Relaxed structures from a DFT study of these cases:
- RuO4 adsorbed on a full inhibitor layer of N,N-dimethylaniline (bound by PhNMe2 → C8H10N* + ½ H2; 1.9 per nm²) on bare Ru(0001)
- the reaction RuO4 → RuO3* + O* at a full inhibitor layer of N,N-dimethylaniline (bound by PhNMe2 → C8H10N* + ½ H2; 1.9 per nm²) on bare Ru(0001)
- RuO4 adsorbed on a full inhibitor layer of N,N-dimethylaniline (bound by PhNMe2 → C8H10N* + ½ H2; 1.9 per nm²), less one molecule per cell, on bare Ru(0001)
- the reaction RuO4 → RuO3* + O* at a full inhibitor layer of N,N-dimethylaniline (bound by PhNMe2 → C8H10N* + ½ H2; 1.9 per nm²), less one molecule per cell, on bare Ru(0001)

They can include metastable forms and reference structures, such as a clean host or a free molecule. Learned potentials proposed many of the starting structures, and made any amorphous part.

A slab (C16H20N2O4Ru101), relaxed in r2SCAN+rVV10 with the first 50 atoms held:
143
Lattice="13.485 0 0 -6.7425 11.6784 0 0 0 22.5" pbc="T T F"
Ru 0 1.557 6
Ru 2.697 1.557 6
Ru 5.394 1.557 6
Ru 8.091 1.557 6
Ru 10.788 1.557 6
Ru -1.349 3.893 6
Ru 1.348 3.893 6
Ru 4.045 3.893 6
Ru 6.742 3.893 6
Ru 9.439 3.893 6
Ru -2.697 6.229 6
Ru 0 6.229 6
Ru 2.697 6.229 6
Ru 5.394 6.229 6
Ru 8.091 6.229 6
Ru -4.046 8.564 6
Ru -1.349 8.564 6
Ru 1.348 8.564 6
Ru 4.045 8.564 6
Ru 6.742 8.564 6
Ru -5.394 10.9 6
Ru -2.697 10.9 6
Ru 0 10.9 6
Ru 2.697 10.9 6
Ru 5.394 10.9 6
Ru 1.348 0.779 8.126
Ru 4.045 0.779 8.126
Ru 6.742 0.779 8.126
Ru 9.439 0.779 8.126
Ru 12.136 0.779 8.126
Ru 0 3.114 8.126
Ru 2.697 3.114 8.126
Ru 5.394 3.114 8.126
Ru 8.091 3.114 8.126
Ru 10.788 3.114 8.126
Ru -1.349 5.45 8.126
Ru 1.348 5.45 8.126
Ru 4.045 5.45 8.126
Ru 6.742 5.45 8.126
Ru 9.439 5.45 8.126
Ru -2.697 7.786 8.126
Ru 0 7.786 8.126
Ru 2.697 7.786 8.126
Ru 5.394 7.786 8.126
Ru 8.091 7.786 8.126
Ru -4.046 10.121 8.126
Ru -1.349 10.121 8.126
Ru 1.348 10.121 8.126
Ru 4.045 10.121 8.126
Ru 6.742 10.121 8.126
Ru -0.001 1.563 10.235
Ru 2.71 1.574 10.242
Ru 1.342 3.895 10.245
Ru 9.44 3.897 10.249
Ru -2.693 6.232 10.242
Ru 0.006 6.225 10.248
Ru 2.695 6.223 10.244
Ru 5.399 6.226 10.225
Ru 8.091 6.232 10.239
Ru -4.046 8.551 10.242
Ru 1.349 8.571 10.235
Ru 4.042 8.557 10.239
Ru 0 10.906 10.246
Ru 2.687 10.904 10.246
Ru 5.393 10.912 10.249
Ru 5.393 1.562 10.258
Ru 8.089 1.557 10.256
Ru 10.786 1.561 10.26
Ru -1.346 3.894 10.256
Ru 4.048 3.886 10.258
Ru 6.746 3.894 10.258
Ru -1.349 8.562 10.262
Ru 6.74 8.55 10.261
Ru -5.39 10.897 10.257
Ru -2.7 10.894 10.26
Ru 4.079 0.726 12.35
Ru 1.329 0.767 12.303
Ru 6.749 0.824 12.293
Ru 9.438 0.822 12.291
Ru 12.108 0.804 12.287
Ru 5.44 3.138 12.299
Ru 8.089 3.086 12.298
Ru 10.774 3.092 12.285
Ru -1.356 5.442 12.276
Ru 1.35 5.432 12.284
Ru 6.716 5.444 12.281
Ru 9.439 5.413 12.326
Ru 4.106 5.455 12.277
Ru 2.73 7.744 12.311
Ru 0.026 7.771 12.336
Ru 5.384 7.834 12.339
Ru -4.03 10.148 12.312
Ru -1.32 10.149 12.276
Ru 6.751 10.106 12.278
Ru 4.072 10.162 12.292
Ru -0.038 3.126 12.413
Ru 2.75 3.188 12.396
Ru -2.68 7.774 12.36
Ru 8.077 7.784 12.369
Ru 1.332 10.172 12.39
O 9.397 5.23 14.275
O -2.616 7.612 14.309
O 7.95 7.677 14.311
C 5.336 8.785 14.269
C 1.089 0.985 14.448
C 2.479 1.306 14.381
C 2.882 9.189 14.405
N 4.199 9.73 14.424
C -3.674 10.586 14.364
N 3.509 0.319 14.485
C 0.117 2.078 14.468
C 2.916 2.683 14.479
C 0.529 3.442 14.511
C 1.956 3.733 14.47
C 1.319 7.28 14.452
C 2.674 7.773 14.465
C 0.2 8.148 14.494
H 6.242 9.379 14.486
C 0.439 9.568 14.458
C 1.763 10.103 14.503
H -2.853 9.96 14.715
H -0.875 1.84 14.839
H 1.154 6.254 14.758
H -0.369 10.216 14.778
H 0.795 0.035 14.874
H 3.905 2.896 14.858
H 2.301 4.687 14.852
H 3.459 7.136 14.852
H -0.748 7.787 14.874
H 1.911 11.1 14.893
H -0.134 4.172 14.961
H 5.338 7.994 15.03
H -4.542 10.369 14.998
Ru 9.387 6.866 15.126
H 5.44 11.186 15.228
H 3.737 11.613 15.288
H 5.077 1.434 15.401
C 4.442 10.794 15.412
C 4.462 0.557 15.591
H -1.624 11.373 15.655
H 4.387 10.386 16.426
H 3.924 0.659 16.539
O 9.417 6.894 16.812

A slab (C16H20N2O4Ru101), relaxed in r2SCAN+rVV10 with the first 50 atoms held:
143
Lattice="13.485 0 0 -6.7425 11.6784 0 0 0 22.5" pbc="T T F"
Ru 0 1.557 6
Ru 2.697 1.557 6
Ru 5.394 1.557 6
Ru 8.091 1.557 6
Ru 10.788 1.557 6
Ru -1.349 3.893 6
Ru 1.348 3.893 6
Ru 4.045 3.893 6
Ru 6.742 3.893 6
Ru 9.439 3.893 6
Ru -2.697 6.229 6
Ru 0 6.229 6
Ru 2.697 6.229 6
Ru 5.394 6.229 6
Ru 8.091 6.229 6
Ru -4.046 8.564 6
Ru -1.349 8.564 6
Ru 1.348 8.564 6
Ru 4.045 8.564 6
Ru 6.742 8.564 6
Ru -5.394 10.9 6
Ru -2.697 10.9 6
Ru 0 10.9 6
Ru 2.697 10.9 6
Ru 5.394 10.9 6
Ru 1.348 0.779 8.126
Ru 4.045 0.779 8.126
Ru 6.742 0.779 8.126
Ru 9.439 0.779 8.126
Ru 12.136 0.779 8.126
Ru 0 3.114 8.126
Ru 2.697 3.114 8.126
Ru 5.394 3.114 8.126
Ru 8.091 3.114 8.126
Ru 10.788 3.114 8.126
Ru -1.349 5.45 8.126
Ru 1.348 5.45 8.126
Ru 4.045 5.45 8.126
Ru 6.742 5.45 8.126
Ru 9.439 5.45 8.126
Ru -2.697 7.786 8.126
Ru 0 7.786 8.126
Ru 2.697 7.786 8.126
Ru 5.394 7.786 8.126
Ru 8.091 7.786 8.126
Ru -4.046 10.121 8.126
Ru -1.349 10.121 8.126
Ru 1.348 10.121 8.126
Ru 4.045 10.121 8.126
Ru 6.742 10.121 8.126
Ru 8.092 1.514 10.175
Ru -0.006 1.559 10.233
Ru 2.712 1.57 10.244
Ru 1.338 3.899 10.243
Ru 6.742 3.917 10.242
Ru 9.45 3.915 10.236
Ru 0.001 6.226 10.244
Ru 2.693 6.229 10.249
Ru 8.089 6.246 10.245
Ru -4.051 8.564 10.246
Ru -1.342 8.567 10.238
Ru 1.339 8.574 10.24
Ru 4.045 8.569 10.231
Ru -0.008 10.891 10.241
Ru 5.391 1.577 10.264
Ru 10.789 1.57 10.256
Ru -1.355 3.888 10.27
Ru 4.052 3.879 10.27
Ru -2.7 6.231 10.261
Ru 5.412 6.23 10.25
Ru 6.753 8.559 10.262
Ru -5.382 10.902 10.252
Ru -2.701 10.899 10.261
Ru 2.702 10.889 10.253
Ru 5.395 10.912 10.252
Ru 8.099 3.018 12.201
Ru 4.078 0.749 12.339
Ru 1.322 0.778 12.298
Ru 6.756 0.797 12.263
Ru 9.449 0.795 12.274
Ru 12.088 0.822 12.29
Ru 1.34 5.447 12.275
Ru -1.37 5.482 12.28
Ru 4.061 5.477 12.266
Ru -2.665 7.796 12.275
Ru 2.701 7.767 12.293
Ru 5.363 7.844 12.344
Ru 8.098 7.89 12.349
Ru -1.334 10.122 12.272
Ru 4.101 10.137 12.328
Ru 6.781 10.108 12.277
Ru -0.033 3.119 12.394
Ru 2.73 3.177 12.396
Ru 5.469 3.186 12.367
Ru 10.73 3.167 12.39
Ru 6.69 5.435 12.44
Ru 9.513 5.434 12.446
Ru -0.002 7.746 12.421
Ru -4.037 10.14 12.373
Ru 1.321 10.179 12.388
O 8.1 6.375 13.557
O 6.327 4.214 14.089
O 9.832 4.199 14.082
C 1.102 1.011 14.441
C 2.483 1.388 14.384
C 2.408 7.76 14.442
C 5.152 8.481 14.38
C 2.762 9.148 14.413
C -3.614 10.68 14.405
N 3.54 0.429 14.484
C 0.091 2.064 14.459
C 2.868 2.779 14.501
C 0.45 3.441 14.501
Ru 8.077 3.464 14.475
C 1.862 3.785 14.458
C 0.991 7.396 14.48
C -0.025 8.384 14.531
N 4.131 9.562 14.463
C 0.368 9.776 14.458
C 1.741 10.17 14.498
H 6.087 8.923 14.732
H -0.898 1.787 14.815
H 2.158 4.772 14.801
H -2.764 10.1 14.769
H -0.351 10.524 14.768
H 0.84 0.053 14.869
H 3.848 3.036 14.878
H -0.249 4.152 14.928
H 0.75 6.413 14.871
H 3.109 7.059 14.877
H 1.975 11.162 14.865
H -0.99 8.14 14.96
H 4.918 7.647 15.05
H -4.457 10.466 15.072
H 5.153 1.572 15.297
H 5.482 10.885 15.321
H 3.825 11.477 15.336
O 8.065 2.07 15.459
C 4.444 10.593 15.47
C 4.511 0.734 15.564
H -1.602 11.541 15.708
H 3.982 0.939 16.5
H 4.315 10.187 16.479

A slab (C16H20N2O4Ru101, net moment 0.7 μB), relaxed in r2SCAN+rVV10 with the first 50 atoms held:
143
Lattice="13.485 0 0 -6.7425 11.6784 0 0 0 22.5" pbc="T T F"
Ru 0 1.557 6
Ru 2.697 1.557 6
Ru 5.394 1.557 6
Ru 8.091 1.557 6
Ru 10.788 1.557 6
Ru -1.349 3.893 6
Ru 1.348 3.893 6
Ru 4.045 3.893 6
Ru 6.742 3.893 6
Ru 9.439 3.893 6
Ru -2.697 6.229 6
Ru 0 6.229 6
Ru 2.697 6.229 6
Ru 5.394 6.229 6
Ru 8.091 6.229 6
Ru -4.046 8.564 6
Ru -1.349 8.564 6
Ru 1.348 8.564 6
Ru 4.045 8.564 6
Ru 6.742 8.564 6
Ru -5.394 10.9 6
Ru -2.697 10.9 6
Ru 0 10.9 6
Ru 2.697 10.9 6
Ru 5.394 10.9 6
Ru 1.348 0.779 8.126
Ru 4.045 0.779 8.126
Ru 6.742 0.779 8.126
Ru 9.439 0.779 8.126
Ru 12.136 0.779 8.126
Ru 0 3.114 8.126
Ru 2.697 3.114 8.126
Ru 5.394 3.114 8.126
Ru 8.091 3.114 8.126
Ru 10.788 3.114 8.126
Ru -1.349 5.45 8.126
Ru 1.348 5.45 8.126
Ru 4.045 5.45 8.126
Ru 6.742 5.45 8.126
Ru 9.439 5.45 8.126
Ru -2.697 7.786 8.126
Ru 0 7.786 8.126
Ru 2.697 7.786 8.126
Ru 5.394 7.786 8.126
Ru 8.091 7.786 8.126
Ru -4.046 10.121 8.126
Ru -1.349 10.121 8.126
Ru 1.348 10.121 8.126
Ru 4.045 10.121 8.126
Ru 6.742 10.121 8.126
Ru 8.093 1.515 10.178
Ru -0.006 1.557 10.233
Ru 2.711 1.569 10.245
Ru 1.338 3.9 10.245
Ru 6.738 3.918 10.239
Ru 9.452 3.917 10.234
Ru 0 6.226 10.244
Ru 2.692 6.228 10.25
Ru 8.089 6.244 10.244
Ru -4.051 8.564 10.248
Ru -1.343 8.567 10.238
Ru 1.339 8.574 10.241
Ru 4.044 8.568 10.232
Ru -0.009 10.892 10.242
Ru 5.39 1.576 10.265
Ru 10.79 1.57 10.257
Ru -1.355 3.886 10.27
Ru 4.051 3.879 10.271
Ru -2.701 6.23 10.26
Ru 5.412 6.23 10.25
Ru 6.754 8.56 10.261
Ru -5.382 10.901 10.252
Ru -2.702 10.898 10.262
Ru 2.703 10.889 10.255
Ru 5.394 10.913 10.253
Ru 8.098 3.015 12.197
Ru 4.078 0.746 12.339
Ru 1.322 0.776 12.299
Ru 6.756 0.797 12.263
Ru 9.45 0.795 12.274
Ru 12.088 0.821 12.292
Ru 1.34 5.447 12.276
Ru -1.371 5.481 12.28
Ru 4.061 5.476 12.267
Ru -2.665 7.794 12.274
Ru 2.701 7.764 12.295
Ru 5.363 7.843 12.343
Ru -1.335 10.12 12.273
Ru 4.103 10.136 12.33
Ru 6.781 10.107 12.276
Ru -0.032 3.119 12.393
Ru 2.729 3.176 12.394
Ru 5.471 3.185 12.365
Ru 10.725 3.165 12.388
Ru 6.691 5.433 12.438
Ru 9.513 5.433 12.446
Ru -0.002 7.746 12.421
Ru 8.096 7.888 12.351
Ru -4.037 10.138 12.374
Ru 1.322 10.178 12.391
O 8.1 6.37 13.56
O 6.321 4.21 14.087
O 9.833 4.192 14.079
C 1.103 1.004 14.444
C 2.481 1.383 14.389
C 2.41 7.755 14.443
C 5.153 8.475 14.379
C 2.764 9.144 14.411
C -3.61 10.676 14.404
N 3.54 0.426 14.486
C 0.088 2.054 14.455
C 2.864 2.775 14.499
C 0.444 3.433 14.499
Ru 8.074 3.479 14.503
C 1.856 3.781 14.455
C 0.993 7.39 14.478
C -0.024 8.38 14.53
N 4.133 9.557 14.463
C 0.369 9.772 14.46
C 1.742 10.166 14.5
H 6.089 8.916 14.731
H -0.901 1.775 14.81
H 2.15 4.767 14.803
H -2.759 10.097 14.768
H -0.35 10.519 14.772
H 0.839 0.043 14.864
H 3.842 3.033 14.88
H -0.254 4.14 14.933
H 0.752 6.408 14.869
H 3.109 7.056 14.884
H 1.978 11.156 14.869
H 4.918 7.642 15.05
H -0.987 8.136 14.965
H -4.454 10.459 15.07
H 5.147 1.576 15.299
H 5.485 10.879 15.321
H 3.828 11.469 15.343
O 8.063 2.098 15.496
C 4.448 10.585 15.472
C 4.511 0.732 15.564
H -1.595 11.543 15.703
H 3.983 0.93 16.502
H 4.322 10.175 16.48
